Relaxed structures: amorphous Ta80Si9Al6Hf5 oxide

A learned potential made each cell by melting and quenching, and DFT then relaxed it at 0 K.

A cell of the glass, with its volume free (Al2HfO71Si3Ta24), relaxed in r2SCAN+rVV10:
101
Lattice="11.2593 0 0 0 11.2593 0 0 0 11.2593" pbc="T T T"
O 5.896 2.517 0.546
O 6.852 7.362 0.566
Ta 11.118 9.138 0.693
O 9.817 1.379 0.92
O 3.291 0.358 1.132
O 3.956 4.123 1.58
Ta 4.337 2.115 1.733
O 9.114 5.931 1.658
Ta 4.724 10.13 1.674
O 3.124 9.064 1.954
O 10.654 10.443 1.988
O 11.238 7.872 2.114
O 5.446 0.508 2.264
Al 6.81 7.605 2.321
O 5.769 8.954 2.613
Ta 10.328 0.932 2.764
O 8.382 8.144 2.818
Ta 4.588 5.105 3.047
O 6.147 6.121 2.964
O 3.348 6.516 3.036
O 5.685 3.1 3.134
O 0.083 2.473 3.25
Ta 9.876 7.157 3.317
O 3.448 2.06 3.408
O 10.974 5.432 3.476
O 8.736 1.334 3.559
Ta 2.696 8.301 3.649
O 1.285 9.415 3.943
Ta 11.107 3.957 4.525
O 8.642 6.075 4.534
O 10.61 0.056 4.552
O 3.909 9.314 4.594
Ta 4.874 2.474 4.744
O 4.187 4.359 4.744
O 10.345 8.247 4.762
Al -0.001 9.716 5.076
O 9.495 3.247 5.152
O 1.656 3.997 5.218
O 2.082 7.055 5.234
O 4.458 0.642 5.296
O 6.763 1.986 5.391
Ta 9.206 1.3 5.542
Si 4.426 10.361 5.751
O 8.313 10.897 5.799
O 5.877 9.737 6.005
O 6.151 5.637 6.094
Ta 7.809 6.518 6.075
O 11.11 5.326 6.231
Ta 1.828 5.583 6.274
O 7.747 8.325 6.37
O 11.008 1.588 6.511
O 4.944 3.017 6.746
O 0.678 9.892 6.654
Si 7.334 9.965 6.748
O 3.361 10.263 6.966
O 8.512 1.891 7.271
Ta 6.649 2.032 7.318
O 3.436 5.45 7.321
O 8.773 5.684 7.431
O 6.509 0.074 7.645
Ta 5.228 4.917 7.621
Si 1.901 10.091 7.654
O 2.173 3.059 8.097
O 1.161 6.195 8.115
O 8.4 9.876 8.098
Ta 0.457 1.976 8.189
O 6.819 3.804 8.229
Ta 10.498 5.571 8.228
O 10.903 3.718 8.386
O 10.402 7.67 8.422
O 1.577 0.201 8.561
O 2.078 8.779 8.623
O 5.7 6.34 8.683
O 5.824 9.243 8.758
O 10.296 1.153 9.137
O 5.822 1.686 9.186
Ta 9.253 8.774 9.316
O 4.595 4.013 9.493
Ta 5.776 10.967 9.53
O 7.845 7.555 9.561
Ta 2.107 7.191 9.675
O 3.879 11.246 9.726
Ta 2.741 3.588 9.829
O 9.855 5.554 10.028
Hf 5.785 7.774 10.097
O 1.249 2.119 10.199
O 8.196 2.474 10.21
Ta 6.492 3.314 10.273
O 2.06 5.225 10.291
O 3.826 7.365 10.329
Ta 9.123 0.857 10.542
O 9.995 10.223 10.493
O 7.448 11.156 10.474
Ta 2.34 0.538 10.666
O 7.166 4.969 10.844
O 1.029 7.836 10.975
O 3.348 2.336 11.189
O 9.628 8.018 11.245
O 5.371 9.736 11.199
Ta 8.541 6.283 11.251
O 1.222 10.435 11.256

A cell of the glass, with its volume free (Al2Hf2O71Si2Ta24), relaxed in r2SCAN+rVV10:
101
Lattice="11.0271 0 0 0 11.0271 0 0 0 11.0271" pbc="T T T"
O 6.459 7.731 0.045
Ta 9.314 0.068 0.172
O 3.927 10.558 0.199
O 0.336 6.021 0.37
O 7.785 1.255 0.497
Hf 5.725 0.89 0.601
Ta 5.036 8.852 0.603
O 7.062 3.752 0.769
O 1.49 9.423 0.807
O 4.388 2.482 0.94
Ta 8.806 3.008 1.056
O 10.21 1.612 1.294
O 6.204 10.111 1.339
Ta 2.535 2.502 1.506
O 1.409 3.923 1.502
O 4.977 5.04 1.618
O 2.348 6.703 1.57
O 8.974 7.548 1.641
O 9.809 10.26 1.876
Al 1.057 5.537 2.01
O 9.483 4.425 2.172
O 4.446 8.162 2.211
O 1.617 1.091 2.485
O 7.243 5.938 2.748
O 8.099 2.202 2.792
Ta 10.974 0.308 2.924
O 5.451 1.077 2.921
Si 5.88 5.147 2.989
Ta 9.168 6.092 2.962
O 0 6.376 3.096
Ta 3.409 6.888 3.193
O 3.338 2.823 3.319
O 2.298 5.236 3.695
O 3.334 10.474 3.736
O 6.202 3.838 3.936
O 4.95 6.11 3.958
O 0.712 10.033 4.038
Ta 6.965 1.641 4.069
Ta 3.903 1.203 4.225
O 10.212 1.405 4.227
O 2.528 7.975 4.34
O 9.11 5.744 4.847
O 7.63 11.009 4.757
O 0.15 3.758 5.051
Ta 2.309 4.053 5.207
Ta 2.274 9.736 5.226
O 5.336 1.857 5.308
O 2.276 2.056 5.267
O 7.842 2.695 5.521
O 4.127 4.248 5.667
Ta 9.893 2.425 5.868
O 3.555 0.124 5.978
Ta 6.023 3.944 6.022
Ta 10.493 5.463 6.172
O 10.516 7.421 6.287
Si 7.994 10.634 6.316
O 1.454 5.315 6.438
O 1.197 10.775 6.473
O 8.361 9.105 6.629
O 9.294 0.584 6.691
O 2.879 8.618 6.745
O 6.483 5.547 6.809
O 9.491 3.974 6.881
Ta 2.362 1.233 7.138
O 6.757 0.161 7.201
O 0.221 1.951 7.164
O 2.612 3.186 7.443
O 6.002 2.939 7.558
O 3.733 5.934 7.817
Ta 9.504 7.988 7.819
O 9.957 5.964 8.052
O 10.457 9.576 8.131
Ta 10.622 0.39 8.342
O 3.938 0.955 8.278
Al 6.326 6.533 8.326
Ta 3.402 7.783 8.344
O 5.242 7.942 8.264
Ta 5.764 1.166 8.466
Ta 2.483 4.712 8.636
O 7.844 7.43 8.679
O 1.507 0.693 8.79
O 0.712 4.285 9.132
O 1.818 6.63 9.112
O 9.195 1.017 9.345
O 2.17 9.199 9.297
O 5.934 5.359 9.626
O 10.206 7.606 9.834
O 6.025 10.958 9.837
Ta 10.319 5.362 9.913
O 5.807 2.415 10.006
O 3.479 4.259 10.145
O 0.012 10.816 10.339
O 9.699 3.636 10.534
O 3.708 7.803 10.516
O 8.509 9.552 10.546
Ta 2.055 10.677 10.529
O 8.549 5.783 10.586
Ta 5.386 4.137 10.889
Ta 8.361 7.643 10.899
Hf 1.611 7.652 10.88
O 2.1 1.515 11.004

A cell of the glass, with its volume free (Al2HfO71Si3Ta24), relaxed in r2SCAN+rVV10:
101
Lattice="11.141 0 0 0 11.141 0 0 0 11.141" pbc="T T T"
O 3.176 5.983 0.034
Ta 3.489 7.965 0.069
O 10.834 3.555 0.342
O 4.81 9.802 0.447
O 9.241 0.027 0.496
O 7.494 8.861 0.689
O 7.569 6.164 0.948
O 7.079 1.527 1.141
O 0.499 6.629 1.074
O 4.993 7.455 1.149
O 1.013 1.312 1.254
Ta 9.278 9.432 1.332
Ta 1.83 10.815 1.3
Ta 6.072 3.192 1.443
O 4.574 4.337 1.412
Si 3.152 5.064 1.394
O 2.418 8.695 1.476
O 1.965 4.001 1.571
O 0.184 9.754 1.553
Ta 0.439 2.97 2.161
Ta 5.772 8.97 2.157
Ta 8.358 1.005 2.374
O 9.92 1.907 2.403
O 7.337 4.03 2.461
Ta 0.627 7.899 2.526
O 5.004 2.037 2.611
O 9.899 8.059 2.563
O 2.948 0.077 2.725
O 3.024 6.021 2.729
O 8.496 10.32 2.839
Ta 7.454 6.035 2.886
O 7.132 7.92 3.002
O 5.513 10.617 3.011
O 10.55 4.24 3.197
O 4.643 8.226 3.631
O 5.805 5.733 3.686
O 1.211 2.347 3.787
Ta 4.249 0.917 3.886
O 0.413 6.68 3.989
O 1.39 9.037 3.971
O 7.646 1.488 4.053
O 8.813 5.952 4.102
Ta 4.128 6.529 4.186
O 3.757 2.746 4.696
Ta 10.569 5.259 4.745
O 2.658 0.647 5.324
O 2.696 7.091 5.27
O 5.349 0.553 5.44
O 0.887 4.262 5.407
Si 1.795 8.416 5.399
Ta 2.063 2.7 5.5
O 6.512 3.471 5.635
O 4.541 5.487 5.837
Ta 7.279 1.692 5.89
O 0.068 10.557 6.343
O 9.551 4.927 6.395
O 2.716 9.349 6.408
O 0.665 8.005 6.507
O 8.907 2.376 6.551
O 6.973 6.241 6.725
O 7.497 11.081 6.657
Ta 5.907 4.772 6.839
O 5.913 8.854 6.779
O 8.847 8.437 6.911
Ta 1.805 11.131 6.996
O 1.284 1.806 7.098
O 2.754 3.854 7.057
Ta 5.689 10.642 7.159
Si 9.089 3.774 7.415
Al 7.255 7.837 7.352
O 6.052 1.763 7.582
Ta 10.384 9.246 7.552
O 3.802 11.126 8.022
O 7.583 3.952 8.118
O 2.99 6.391 8.242
Hf 2.058 8.16 8.289
O 10.205 3.591 8.544
O 4.979 4.278 8.546
O 1.243 10.037 8.487
Ta 3.032 4.571 8.678
O 11.055 7.747 8.7
O 9.564 10.265 8.867
O 6.073 10.4 9.019
O 7.136 7.554 9.109
Ta 6.573 2.526 9.302
O 0.99 5.194 9.52
O 3.796 8.79 9.472
O 8.084 1.551 9.576
O 2.278 3.088 9.703
O 10.988 1.306 9.798
Ta 0.347 3.079 9.831
Al 9.452 0.494 9.928
Ta 4.45 10.834 9.953
O 9.405 5.964 10.061
O 5.124 1.469 10.173
Ta 0.068 6.634 10.316
O 1.683 7.831 10.285
Ta 8.094 7.228 10.649
O 6.534 3.712 10.796
O 2.636 10.984 10.776
O 9.759 8.23 10.959

A cell of the glass, with its volume free (AlHf2O69Si3Ta23), relaxed in r2SCAN+rVV10:
98
Lattice="11.0576 0 0 0 11.0576 0 0 0 11.0576" pbc="T T T"
O 0.628 7.06 0.039
O 8.236 2.295 0.169
O 3.348 4.444 0.187
O 10 10.322 0.252
O 1.602 10.689 0.433
Hf 2.62 6.248 0.471
O 0.052 4.626 0.561
Al 0.669 3.055 0.971
O 6.362 3.926 0.988
Hf 10.079 6.258 1.228
O 8.955 8.098 1.151
O 3.285 1.566 1.382
O 10.771 1.653 1.447
Si 7.236 2.622 1.4
Ta 6.444 5.759 1.503
O 6.207 1.377 1.614
O 4.48 6.286 1.572
Ta 0.168 10.942 1.595
O 8.318 5.556 1.755
O 7.642 10.264 1.788
O 6.635 7.604 2.335
O 2.27 5.747 2.504
O 1.571 3.244 2.555
Si 3.056 2.525 2.692
O 8.065 2.853 2.802
O 4.188 3.638 2.772
O 0.058 6.761 2.885
Ta 8.024 8.619 2.869
O 10.407 9.613 2.921
O 4.35 10.319 2.912
Ta 6.071 11.052 2.923
O 1.429 0.077 3.066
O 6.045 5.307 3.332
Ta 4.145 5.48 3.366
O 10.287 4.463 3.562
O 3.218 1.585 3.992
Ta 0.998 5.113 3.963
O 9.067 7.705 4.132
Ta 10.951 8.258 4.185
O 6.928 9.726 4.175
Ta 2.887 10.771 4.18
O 5.917 1.122 4.332
O 3.8 7.06 4.348
Ta 8.613 3.794 4.39
O 1.774 9.044 4.367
O 2.886 4.646 4.768
O 1.078 6.781 5.077
O 8.025 5.419 5.154
O 7.126 3.035 5.373
O 6.353 7.445 5.509
O 4.192 9.225 5.547
O 0.686 4.203 5.638
O 9.609 2.966 5.763
Ta 2.768 7.857 5.77
O 10.506 8.912 5.907
O 2.548 0.107 5.983
O 5.376 5.095 5.997
Si 6.744 5.974 6
Ta 5.973 1.855 6.212
Ta 6.069 9.189 6.274
O 4.33 2.665 6.384
O 5.909 11.03 6.545
Ta 3.62 4.491 6.678
O 0.57 1.39 6.825
O 3.08 6.366 6.879
O 7.942 9.21 6.884
Ta 11.048 3.134 7.043
O 1.961 8.944 7.202
Ta 1.372 10.777 7.445
O 7.336 6.165 7.544
Ta 9.635 8.864 7.65
O 2.108 3.582 7.728
O 6.829 1.956 7.931
O 5.372 8.701 8.047
O 10.756 7.326 8.111
O 10.618 10.326 8.165
O 10.724 4.56 8.352
O 9.72 2.194 8.48
O 4.362 4.561 8.471
O 2.192 0.293 8.935
Ta 8.129 1.971 9.313
O 7.62 3.951 9.345
Ta 7.682 5.734 9.346
Ta 0.146 6.05 9.398
O 8.7 8.498 9.376
Ta 3.043 3.706 9.55
O 1.967 5.56 9.557
O 4.04 2.111 9.73
O 7.897 0.082 9.783
Ta 4.904 8.869 9.886
O 9.36 6.054 10.2
O 4.24 10.516 10.397
O 3.644 7.674 10.503
O 1.613 2.486 10.571
O 6.417 6.28 10.565
Ta 2.928 0.865 10.718
O 6.43 8.921 10.884
Ta 8.317 9.625 10.864

A cell of the glass, with its volume free (Al2HfO71Si3Ta24), relaxed in r2SCAN+rVV10:
101
Lattice="11.1536 0 0 0 11.1536 0 0 0 11.1536" pbc="T T T"
O 3.466 5.431 0.042
Ta 10.332 11.139 0.216
O 1.038 0.426 0.333
O 9.931 1.855 0.318
O 0.576 4.289 0.447
O 9.277 4.493 0.355
O 5.235 7.737 0.363
Ta 8.807 6.286 0.454
O 10.677 9.205 0.49
Ta 4.797 1.784 0.834
O 6.559 10.482 0.776
Si 2.222 10.624 0.945
O 7.643 7.844 0.958
O 3.551 0.35 1.235
Ta 10.184 3.253 1.528
O 3.681 3.022 1.555
O 8.975 10.967 1.571
Al 3.729 4.749 1.691
O 3.124 7.581 1.845
O 10.019 7.003 1.991
O 6.123 1.47 2.132
O 7.885 5.616 2.146
Hf 6.241 6.95 2.248
O 1.459 9.857 2.159
O 5.181 5.38 2.291
O 0.573 2.711 2.429
Ta 11.149 8.567 2.391
Ta 7.408 0.09 2.578
O 8.796 2.694 2.729
O 2.443 5.145 2.858
O 10.535 4.814 3.099
O 6.718 9.805 3.426
O 9.902 9.315 3.462
O 1.109 7.573 3.591
Ta 1.129 4.131 3.728
Ta 9.059 6.026 3.73
O 5.107 7.855 3.683
Ta 3.063 7.556 3.768
O 7.577 7.293 3.88
O 8.4 0.594 4.229
O 11.07 0.271 4.325
O 3.106 9.344 4.322
O 2.044 2.498 4.364
Ta 8.461 2.681 4.674
O 8.285 4.585 4.659
O 6.565 2.366 4.836
O 10.428 2.732 5.021
Ta 6.482 8.478 5.116
O 4.29 1.031 5.25
O 3.533 6.361 5.156
Ta 9.717 10.386 5.22
O 9.876 6.811 5.251
Ta 0.81 1.588 5.376
O 1.14 4.747 5.474
O 8.117 9.318 5.661
Si 5.249 2.24 5.773
O 4.651 3.78 5.773
Ta 3.516 10.473 5.816
O 10.937 9.123 5.915
O 5.353 9.722 5.921
O 1.828 0.11 6.025
O 5.941 6.944 6.192
Si 10.62 7.633 6.464
O 8.453 2.547 6.649
Ta 4.64 5.498 6.561
O 9.874 0.399 6.775
O 2.684 8.978 6.911
O 0.734 6.887 7.007
O 1.472 2.448 7.07
Al 1.418 5.332 7.11
O 5.579 1.828 7.322
O 3.122 5.478 7.614
O 9.622 7.93 7.75
O 3.936 10.887 7.798
Ta 8.943 1.546 8.107
O 5.717 4.828 8.14
O 7.51 0.379 8.513
Ta 5.572 0.352 8.596
O 0.803 4.628 8.643
Ta 2.505 9.513 8.653
Ta 1.318 2.025 8.849
O 1.817 0.259 8.952
O 10.593 2.085 8.958
O 0.73 8.975 8.958
O 7.977 3.017 9.158
O 3.565 8.016 9.258
O 5.681 9.704 9.322
Ta 10.037 8.637 9.437
Ta 6.657 4.214 9.64
O 9.909 10.739 9.613
O 8.176 8.893 9.849
O 2.461 3.053 9.951
O 4.924 1.104 10.127
Ta 1.658 4.873 10.308
O 10.04 6.975 10.337
O 7.331 5.808 10.369
O 1.53 6.802 10.601
Ta 6.579 9.023 10.836
O 5.722 3.323 10.98
O 2.671 9.486 10.989
Ta 3.242 7.497 11.078

A cell of the glass, with its volume free (Al2Hf2O71Si2Ta24), relaxed in r2SCAN+rVV10:
101
Lattice="11.29 0 0 0 11.29 0 0 0 11.29" pbc="T T T"
O 9.757 3.352 0.226
O 7.441 7.476 0.507
O 2.93 11.064 0.534
Ta 6.395 5.778 0.556
Ta 5.953 2.32 0.776
O 10.25 0.763 0.87
O 4.802 6.861 0.955
O 9.997 5.789 1.129
O 5.65 4.064 1.259
Ta 8.617 8.67 1.323
O 7.688 10.358 1.265
O 1.322 3.961 1.386
O 2.389 8.461 1.486
Ta 9.54 2.334 1.69
O 7.718 2.06 1.76
O 5.473 0.774 1.9
O 4.631 9.49 2.345
Hf 2.512 10.34 2.341
Ta 3.709 7.544 2.372
O 6.974 5.814 2.495
O 0.566 10.548 2.483
Ta 6.214 10.46 2.478
O 9.823 7.948 2.555
O 2.904 5.955 2.908
Ta 10.044 6.016 2.932
O 7.232 8.632 3.017
O 9.726 3.915 3.066
Ta 1.856 4.396 3.067
O 10.753 1.602 3.254
O 3.394 3.286 3.296
O 0.431 5.757 3.6
Si 11.008 11.288 3.61
O 2.857 0.608 3.652
O 9.498 10.72 3.819
Ta 6.784 7.008 3.92
O 4.974 7.338 3.893
O 2.673 8.871 3.999
O 6.602 10.974 4.245
O 8.732 6.385 4.336
O 0.993 3.266 4.424
Ta 3.185 2.083 4.784
Ta 10.292 2.963 4.826
O 8.842 1.735 4.961
O 0.524 11.207 5.047
Ta 8.224 11.168 5.25
O 0.159 8.579 5.314
O 4.819 1.482 5.487
O 9.473 4.4 5.745
Ta 1.918 9.281 5.689
O 6.757 6.51 5.795
O 8.417 9.383 5.833
O 3.36 3.84 5.91
O 3.466 10.464 6.171
O 2.216 1.54 6.393
Ta 8.466 5.876 6.37
O 10.867 2.36 6.531
O 7.034 0.503 6.732
Hf 10.201 9.073 6.72
Ta 4.995 0.062 6.831
O 9.62 7.153 6.905
Ta 0.6 0.852 6.961
O 9.638 11.282 6.984
O 2.207 8.201 7.18
O 0.769 10.17 7.284
O 5.699 9.623 7.502
Ta 3.666 4.073 7.72
O 7.768 5.234 8.013
O 3.673 5.829 8.149
O 5.423 3.538 8.155
Ta 8.387 0.847 8.335
O 8.055 2.689 8.281
O 4.531 0.844 8.404
O 10.771 8.58 8.702
O 0.746 1.07 8.762
O 2.435 3.304 8.899
O 8.089 8.423 8.985
Ta 1.579 8.985 8.975
O 2.909 10.309 9.103
Ta 6.932 4.025 9.218
Ta 6.32 9.177 9.188
O 7.305 10.979 9.245
O 9.729 0.825 9.619
O 5.193 7.774 9.577
Si 9.542 7.982 9.641
O 9.692 6.44 9.793
Al 3.898 6.479 9.826
O 2.449 7.66 9.84
O 0.171 4.609 10.14
O 5.55 5.318 10.134
Ta 3.943 0.117 10.309
O 0.694 10.152 10.39
O 6.906 2.489 10.485
Ta 0.097 0.604 10.589
O 5.354 10.257 10.601
Ta 1.721 3.862 10.661
O 7.874 4.922 10.823
Al 9.825 5.051 10.834
O 2.986 5.215 10.786
O 4.414 1.875 10.991
O 1.361 1.922 11.064
O 9.648 8.823 11.057
